Relaxed structures from a DFT study of these cases:
- Al on V's site in VSi2 (P6222)
- Al on Si's site in VSi2 (P6222)

They can include metastable forms and reference structures, such as a clean host or a free molecule. Learned potentials proposed many of the starting structures, and made any amorphous part.

A periodic cell (AlSi162V80), relaxed in r2SCAN:
243
Lattice="13.5865 0 0 -6.7932 11.7662 0 0 0 18.989" pbc="T T T"
Si 1.163 0.615 1.046
Si 10.159 3.307 1.046
V 1.14 5.888 1.05
V 3.389 9.801 1.05
Si 5.633 0.642 1.057
Si 10.083 0.592 1.055
Al -1.132 1.961 1.055
V 3.404 1.965 1.06
V 7.918 1.957 1.06
Si 1.239 3.33 1.055
Si 5.689 3.28 1.057
Si -1.15 4.622 1.064
Si 3.395 4.575 1.055
Si 7.891 4.563 1.054
V -3.391 5.874 1.055
V 5.663 5.885 1.055
Si -1.104 7.214 1.056
Si 3.421 7.209 1.053
Si 7.952 7.206 1.055
Si -3.423 8.483 1.055
Si 1.108 8.48 1.053
Si 5.632 8.474 1.056
V -5.666 9.814 1.055
V -1.135 9.804 1.055
Si -3.362 11.126 1.054
Si 1.134 11.114 1.055
Si 5.679 11.066 1.064
V 2.263 0.004 3.166
V 11.322 0.025 3.156
Si 0.021 1.293 3.232
Si 4.533 1.279 3.171
Si 9.053 1.28 3.176
Si 2.269 2.642 3.176
Si 6.789 2.644 3.171
Si 11.301 2.629 3.232
V 0 3.897 3.156
V 4.533 3.925 3.168
V 9.059 3.918 3.166
Si -2.26 5.204 3.173
Si 2.267 5.198 3.164
Si 6.793 5.2 3.169
Si 0.001 6.562 3.166
Si 4.53 6.57 3.167
Si 9.057 6.567 3.167
V -2.266 7.846 3.166
V 2.264 7.844 3.164
V 6.795 7.842 3.166
Si -4.528 9.122 3.167
Si -0.001 9.119 3.167
Si 4.528 9.126 3.166
Si -2.264 10.489 3.169
Si 2.262 10.49 3.164
Si 6.788 10.484 3.173
V -0.004 11.763 3.168
Si 3.423 0.64 5.28
Si 7.945 0.636 5.28
Si 12.468 0.637 5.296
V 1.141 1.963 5.297
V 5.661 1.961 5.28
V 10.181 1.959 5.297
Si -1.146 3.285 5.296
Si 3.377 3.286 5.28
Si 7.899 3.282 5.28
Si 1.158 4.559 5.276
Si 5.688 4.561 5.278
Si 10.216 4.556 5.282
V -1.133 5.882 5.28
V 3.395 5.884 5.274
V 7.928 5.881 5.276
Si -3.422 7.206 5.276
Si 1.107 7.205 5.276
Si 5.636 7.207 5.275
Si -1.107 8.482 5.275
Si 3.422 8.483 5.276
Si 7.95 8.483 5.276
V -3.399 9.807 5.276
V 1.134 9.804 5.274
V 5.662 9.806 5.28
Si -5.687 11.133 5.282
Si -1.159 11.127 5.278
Si 3.37 11.129 5.276
Si 1.106 0.638 7.393
Si 5.634 0.638 7.388
Si 10.16 0.634 7.393
V -1.132 1.961 7.398
V 3.397 1.962 7.39
V 7.925 1.96 7.39
Si 1.162 3.288 7.393
Si 5.688 3.284 7.388
Si 10.216 3.284 7.393
Si -1.158 4.564 7.392
Si 3.372 4.563 7.387
Si 7.9 4.561 7.387
V -3.396 5.885 7.385
V 1.132 5.884 7.385
V 5.661 5.884 7.386
Si -1.106 7.207 7.386
Si 3.423 7.205 7.385
Si 7.951 7.204 7.386
Si -3.422 8.484 7.386
Si 1.106 8.483 7.385
Si 5.635 8.481 7.386
V -1.132 9.804 7.386
V 3.396 9.805 7.385
V 7.925 9.804 7.385
Si -3.371 11.127 7.387
Si 1.157 11.126 7.387
Si 5.686 11.124 7.392
V 2.266 0 9.496
V 6.793 0 9.496
V 11.322 -0.001 9.496
Si 0.001 1.277 9.498
Si 4.53 1.277 9.497
Si 9.056 1.277 9.497
Si 2.266 2.645 9.497
Si 6.792 2.645 9.497
Si 11.321 2.645 9.498
V 0 3.923 9.496
V 4.529 3.922 9.496
V 9.056 3.923 9.496
Si -2.265 5.202 9.496
Si 2.265 5.2 9.494
Si 6.793 5.2 9.495
Si 0 6.568 9.494
Si 4.529 6.567 9.494
Si 9.057 6.567 9.495
V -2.265 7.845 9.495
V 2.264 7.844 9.494
V 6.794 7.844 9.495
Si -4.528 9.121 9.495
Si 0 9.121 9.494
Si 4.529 9.121 9.494
Si -2.264 10.488 9.495
Si 2.264 10.488 9.494
Si 6.794 10.487 9.496
Si 3.423 0.638 11.605
Si 7.95 0.638 11.604
Si 12.48 0.637 11.601
V 1.133 1.961 11.603
V 5.661 1.961 11.605
V 10.189 1.961 11.603
Si -1.158 3.285 11.601
Si 3.372 3.284 11.604
Si 7.899 3.284 11.605
Si 1.159 4.562 11.602
Si 5.687 4.561 11.605
Si 10.214 4.563 11.603
V -1.132 5.884 11.603
V 3.397 5.883 11.603
V 7.925 5.884 11.604
Si -3.423 7.206 11.604
Si 1.107 7.206 11.602
Si 5.635 7.205 11.604
Si -1.107 8.483 11.604
Si 3.422 8.482 11.602
Si 7.951 8.482 11.604
V -3.396 9.805 11.604
V 1.132 9.805 11.603
V 5.661 9.804 11.603
Si -5.686 11.126 11.603
Si -1.158 11.128 11.605
Si 3.37 11.126 11.602
Si 1.109 0.638 13.707
Si 5.635 0.639 13.714
Si 10.158 0.637 13.706
V -1.132 1.961 13.701
V 3.397 1.961 13.714
V 7.925 1.961 13.714
Si 1.164 3.285 13.706
Si 5.687 3.284 13.714
Si 10.213 3.285 13.707
Si -1.159 4.561 13.706
Si 3.373 4.561 13.712
Si 7.898 4.562 13.713
V 1.133 5.884 13.709
V 5.662 5.883 13.713
V 10.188 5.883 13.714
Si -1.107 7.205 13.712
Si 3.424 7.206 13.711
Si 7.95 7.206 13.713
Si -3.422 8.483 13.713
Si 1.105 8.482 13.711
Si 5.635 8.483 13.712
V -5.659 9.805 13.714
V -1.133 9.805 13.713
V 3.396 9.805 13.709
Si -3.369 11.127 13.713
Si 1.156 11.127 13.712
Si 5.688 11.128 13.706
V 2.263 0 15.819
V 6.793 0.002 15.825
Si 0.007 1.288 15.803
Si 4.529 1.278 15.823
Si 9.059 1.276 15.823
Si 2.263 2.646 15.823
Si 6.793 2.644 15.823
Si 11.315 2.635 15.803
V 0.007 3.929 15.802
V 4.529 3.92 15.825
V 9.059 3.922 15.819
Si -2.26 5.197 15.817
Si 2.27 5.203 15.819
Si 6.795 5.2 15.824
Si 0.002 6.566 15.819
Si 4.53 6.568 15.821
Si 9.057 6.566 15.823
V -2.264 7.841 15.823
V 2.264 7.844 15.818
V 6.793 7.848 15.823
Si -4.528 9.122 15.823
Si -0.001 9.121 15.821
Si 4.527 9.122 15.819
Si -2.266 10.488 15.824
Si 2.259 10.485 15.819
Si 6.789 10.491 15.817
V 4.522 11.76 15.802
Si 3.419 0.641 17.933
Si 7.951 0.636 17.935
Si 12.456 0.628 17.866
V 10.211 1.949 17.942
V 1.111 1.973 17.942
V 5.661 1.961 17.935
Si -1.134 3.294 17.866
Si 3.371 3.286 17.935
Si 7.903 3.281 17.933
Si 1.158 4.566 17.923
Si 5.69 4.56 17.932
Si 10.209 4.559 17.925
V -1.13 5.88 17.933
V 3.401 5.885 17.931
V 7.924 5.885 17.933
Si -3.422 7.206 17.932
Si 1.109 7.208 17.928
Si 5.635 7.205 17.93
Si -1.106 8.483 17.93
Si 3.42 8.48 17.928
Si 7.951 8.482 17.932
V -3.395 9.803 17.933
V 1.128 9.803 17.931
V 5.658 9.809 17.933
Si -5.68 11.129 17.925
Si -1.161 11.128 17.932
Si 3.371 11.122 17.923

A periodic cell (AlSi161V81), relaxed in r2SCAN:
243
Lattice="13.5865 0 0 -6.7932 11.7662 0 0 0 18.989" pbc="T T T"
V 3.421 1.952 0.999
Si 1.146 3.288 1.045
Si -1.164 4.564 1.047
V 1.13 5.89 1.049
Si -3.365 11.127 1.047
Si 5.639 0.635 1.052
Si 10.166 0.638 1.055
Si 1.125 0.66 1.066
V 7.929 1.96 1.053
V 12.451 1.961 1.054
Si 5.69 3.282 1.05
Si 10.214 3.283 1.054
Si 3.364 4.541 1.071
Si 7.901 4.562 1.054
V 5.66 5.882 1.055
V 10.186 5.884 1.053
Si -1.107 7.207 1.053
Si 3.423 7.203 1.055
Si 7.952 7.206 1.055
Si -3.42 8.482 1.053
Si 1.107 8.483 1.053
Si 5.635 8.484 1.056
V -5.659 9.807 1.057
V -1.128 9.803 1.051
V 3.399 9.806 1.055
Si 1.16 11.127 1.054
Si 5.693 11.132 1.056
V 6.793 0.001 3.164
V 11.323 0.001 3.166
Si 0.014 1.288 3.178
Si 4.515 1.288 3.151
Si 9.058 1.278 3.165
Al 2.264 2.623 3.165
Si 6.794 2.644 3.163
Si 11.321 2.644 3.166
V -0.032 3.943 3.159
V 4.561 3.943 3.17
V 9.058 3.922 3.165
Si -2.267 5.2 3.163
Si 2.264 5.21 3.165
Si 6.796 5.2 3.167
Si -0.002 6.569 3.163
Si 4.531 6.569 3.166
Si 9.058 6.565 3.165
V -2.265 7.844 3.165
V 2.264 7.844 3.165
V 6.793 7.844 3.165
Si -4.529 9.117 3.165
Si 0 9.123 3.164
Si 4.528 9.123 3.165
Si -2.262 10.489 3.162
Si 2.264 10.489 3.165
Si 6.79 10.489 3.168
V -4.529 11.714 3.165
Si 7.95 0.638 5.275
Si 12.477 0.635 5.277
Si 3.404 0.66 5.263
V 1.108 1.952 5.331
V 5.664 1.961 5.276
V 10.187 1.96 5.277
Si -1.161 3.282 5.279
Si 3.383 3.288 5.285
Si 7.901 3.283 5.275
Si 1.164 4.541 5.259
Si 5.693 4.564 5.282
Si 10.215 4.562 5.275
V -1.131 5.882 5.275
V 3.398 5.89 5.281
V 7.929 5.884 5.277
Si -3.423 7.206 5.274
Si 1.105 7.203 5.274
Si 5.636 7.207 5.277
Si -1.106 8.484 5.273
Si 3.422 8.483 5.276
Si 7.949 8.482 5.277
V -3.398 9.807 5.273
V 1.13 9.806 5.275
V 5.656 9.803 5.278
Si -5.693 11.127 5.283
Si -1.164 11.132 5.274
Si 3.369 11.127 5.275
Si 1.104 0.631 7.4
Si 5.634 0.638 7.385
Si 10.163 0.638 7.386
V -1.131 1.96 7.388
V 3.396 1.96 7.393
V 7.926 1.961 7.386
Si 1.159 3.291 7.394
Si 5.688 3.283 7.387
Si 10.216 3.284 7.385
Si -1.158 4.563 7.386
Si 3.371 4.562 7.386
Si 7.901 4.561 7.386
V -3.397 5.883 7.385
V 1.132 5.884 7.382
V 5.661 5.884 7.388
Si -1.107 7.206 7.384
Si 3.422 7.207 7.387
Si 7.951 7.205 7.386
Si -3.422 8.484 7.385
Si 1.106 8.483 7.384
Si 5.635 8.482 7.387
V -1.133 9.805 7.384
V 3.396 9.805 7.386
V 7.924 9.801 7.388
Si -3.371 11.132 7.38
Si 1.157 11.127 7.385
Si 5.684 11.125 7.388
V 2.265 -0.001 9.498
V 6.793 0 9.495
V 11.321 0 9.497
Si -0.001 1.278 9.499
Si 4.53 1.277 9.497
Si 9.058 1.277 9.495
Si 2.264 2.645 9.498
Si 6.794 2.644 9.495
Si 11.321 2.644 9.496
V -0.001 3.923 9.497
V 4.529 3.922 9.496
V 9.058 3.922 9.496
Si -2.265 5.2 9.495
Si 2.264 5.201 9.495
Si 6.794 5.199 9.496
Si 0 6.567 9.494
Si 4.528 6.567 9.496
Si 9.058 6.567 9.495
V -2.264 7.844 9.495
V 2.264 7.845 9.495
V 6.793 7.844 9.496
Si -4.528 9.121 9.495
Si 0 9.122 9.494
Si 4.528 9.122 9.496
Si -2.266 10.488 9.493
Si 2.264 10.489 9.495
Si 6.792 10.488 9.497
Si 3.423 0.639 11.605
Si 7.951 0.639 11.604
Si 12.479 0.638 11.607
V 1.132 1.961 11.606
V 5.661 1.961 11.604
V 10.19 1.961 11.605
Si -1.159 3.283 11.606
Si 3.371 3.284 11.605
Si 7.9 3.283 11.605
Si 1.158 4.561 11.605
Si 5.687 4.562 11.605
Si 10.216 4.561 11.605
V -1.132 5.883 11.604
V 3.397 5.884 11.605
V 7.926 5.883 11.605
Si -3.422 7.205 11.604
Si 1.106 7.206 11.604
Si 5.635 7.206 11.605
Si -1.106 8.483 11.604
Si 3.422 8.483 11.605
Si 7.951 8.483 11.605
V -3.397 9.805 11.604
V 1.132 9.805 11.604
V 5.661 9.805 11.606
Si -5.687 11.127 11.606
Si -1.158 11.127 11.603
Si 3.37 11.127 11.605
Si 1.106 0.639 13.713
Si 5.636 0.638 13.712
Si 10.164 0.639 13.714
V -1.133 1.961 13.714
V 3.397 1.961 13.713
V 7.926 1.961 13.714
Si 1.158 3.284 13.714
Si 5.688 3.283 13.713
Si 10.216 3.283 13.714
Si -1.159 4.562 13.714
Si 3.371 4.561 13.714
Si 7.9 4.561 13.714
V -3.397 5.883 13.714
V 1.132 5.884 13.713
V 5.661 5.883 13.714
Si -1.106 7.206 13.713
Si 3.423 7.206 13.714
Si 7.951 7.205 13.714
Si -3.423 8.483 13.714
Si 1.107 8.483 13.714
Si 5.635 8.483 13.715
V -5.661 9.805 13.714
V -1.132 9.805 13.713
V 3.397 9.805 13.714
Si -3.37 11.127 13.713
Si 1.159 11.127 13.714
Si 5.687 11.127 13.716
V 2.263 -0.001 15.821
V 6.794 0 15.822
V 11.322 0 15.824
Si -0.001 1.277 15.822
Si 4.53 1.278 15.819
Si 9.058 1.277 15.824
Si 2.265 2.645 15.82
Si 6.795 2.644 15.822
Si 11.321 2.644 15.823
V 0 3.922 15.823
V 4.53 3.923 15.821
V 9.057 3.922 15.823
Si -2.265 5.199 15.823
Si 2.265 5.201 15.823
Si 6.793 5.2 15.824
Si 0 6.567 15.822
Si 4.529 6.567 15.825
Si 9.057 6.567 15.823
V -2.265 7.844 15.823
V 2.265 7.845 15.824
V 6.793 7.844 15.824
Si -4.529 9.121 15.823
Si 0 9.122 15.822
Si 4.529 9.122 15.825
Si -2.263 10.488 15.822
Si 2.265 10.489 15.824
Si 6.794 10.488 15.826
Si 3.424 0.631 17.919
Si 7.953 0.638 17.932
Si 12.481 0.638 17.934
V 1.133 1.96 17.925
V 5.66 1.96 17.93
V 10.189 1.961 17.933
Si -1.16 3.283 17.931
Si 3.37 3.291 17.924
Si 7.899 3.284 17.933
Si 1.158 4.562 17.933
Si 5.686 4.563 17.932
Si 10.214 4.561 17.933
V -1.132 5.884 17.931
V 3.396 5.884 17.936
V 7.925 5.883 17.933
Si -3.423 7.205 17.933
Si 1.107 7.207 17.932
Si 5.636 7.206 17.934
Si -1.106 8.482 17.932
Si 3.423 8.483 17.935
Si 7.951 8.484 17.934
V -3.395 9.801 17.931
V 1.132 9.805 17.933
V 5.662 9.805 17.935
Si -5.687 11.132 17.939
Si -1.155 11.125 17.93
Si 3.372 11.127 17.934
